Triclinic Li2MgSiSe3S from first principles

Li2MgSiSe3S was built from Li2MgGeS4 (I-4; itself a constructed crystal) by replacing 75% of the S by Se in an ordered pattern, then replacing Ge by Si.

Our DFT code relaxed the cell in r2SCAN, with our DFT code's soft PAW datasets, plane waves to 500 eV, Gaussian smearing of 0.02 eV. A copy was also relaxed with the hybrid HSE06 (VASP) and PBEsol (our DFT code).

Computing times, on virtual CPUs of a shared AMD EPYC server
Method | k-points | One run
r2SCAN (our DFT code) | 5×5×6 | 3.7 min on 1 CPU
PBEsol (our DFT code) | 5×5×6 | 88 s on 1 CPU
B3LYP (our DFT code) | 3×3×3 | 1.7 min on 1 CPU
HSE06 (VASP) | 3×3×3 | not given
One run is the wall time to compute the 8-atom cell from scratch, at fixed geometry with those k-points, plus any analysis of its bands, orbitals and charges, which differs between methods. Semilocal runs correct the energies, forces and stresses of B3LYP (our DFT code) and HSE06 (VASP) for a coarse k-mesh, and a single run's time leaves them out.

The formation energy's elemental references include the S8 molecule. The HSE06 k-mesh is coarse, which can put its gap about 0.05 eV off.

Triclinic, P1 (No. 1), with a = 5.813 Å, b = 5.852 Å, c = 6.734 Å, α = 115.4°, β = 114.9°, γ = 90.2°
Li (0.984, 0.006, 0.988), (0.265, 0.763, 0.510)
Mg (0.506, 0.490, 0.994)
Se (0.400, 0.352, 0.264), (0.864, 0.907, 0.265), (0.089, 0.595, 0.742)
S (0.645, 0.143, 0.732)
Si (0.747, 0.245, 0.505)

At 0 K, r2SCAN finds no imaginary vibration at the zone centre.

Property | Method and value
Band gap (eV) | r2SCAN gives 3.43, HSE06 gives 3.98, PBEsol gives 2.87
Formation energy (eV/atom) | r2SCAN gives −1.190, HSE06 gives −1.150, PBEsol gives −1.015
Volume per atom (Å³) | r2SCAN gives 22.87, HSE06 gives 22.80, PBEsol gives 22.53
Mean static permittivity | r2SCAN gives 6.9, PBEsol gives 7.4
Bulk modulus (GPa) | PBEsol gives 37
Harmonic-mean hole mass (m_e) | r2SCAN gives 1.13, PBEsol gives 1.05

In r2SCAN the gap is nearly direct; the valence edge is mainly Se p. Local-orbital PBEsol in the program CP2K has no result, as its relaxation didn't settle in 14 steps.